Relaxed crystal structures

HfCo8 (I4/mmm), relaxed in r2SCAN:
{"group": "I4/mmm", "cell": {"a": 7.692, "c": 3.579}, "sites": [["Hf", "2a", 0, 0, 0], ["Co", "8h", 0.3202, 0.3202, 0], ["Co", "8i", 0.3458, 0, 0]]}

HfCo6 (P-6m2), relaxed in r2SCAN:
{"group": "P-6m2", "cell": {"a": 4.601, "c": 4.664}, "sites": [["Hf", "1d", "1/3", "2/3", 0.5], ["Co", "1f", "2/3", "1/3", 0.5], ["Co", "2g", 0, 0, 0.2521], ["Co", "3j", 0.503, 0.497, 0]]}

HfCo5 (P63mc), relaxed in r2SCAN:
{"group": "P6_3mc", "cell": {"a": 4.735, "c": 7.672}, "sites": [["Hf", "2b", "1/3", "2/3", 0.063], ["Co", "2b", "1/3", "2/3", 0.4373], ["Co", "2a", 0, 0, -0.0001], ["Co", "6c", 0.8295, 0.1705, 0.2505]]}

Hf2Co11 (P-1), relaxed in r2SCAN:
{"group": "P-1", "cell": {"a": 4.757, "b": 4.926, "c": 7.207, "alpha": 79.58, "beta": 82.45, "gamma": 84.13}, "sites": [["Hf", "2i", 0.2241, 0.625, 0.2744], ["Co", "1a", 0, 0, 0], ["Co", "2i", 0.112, 0.1113, 0.3634], ["Co", "2i", 0.1724, 0.5805, 0.8701], ["Co", "2i", 0.3046, 0.1396, 0.7151], ["Co", "2i", 0.4168, 0.7455, 0.5745], ["Co", "2i", 0.4216, 0.2071, 0.0666]]}

HfCo3 (Fm-3m), relaxed in r2SCAN:
{"group": "Fm-3m", "cell": {"a": 5.985}, "sites": [["Hf", "4a", 0, 0, 0], ["Co", "4b", 0.5, 0.5, 0.5], ["Co", "8c", 0.25, 0.25, 0.25]]}
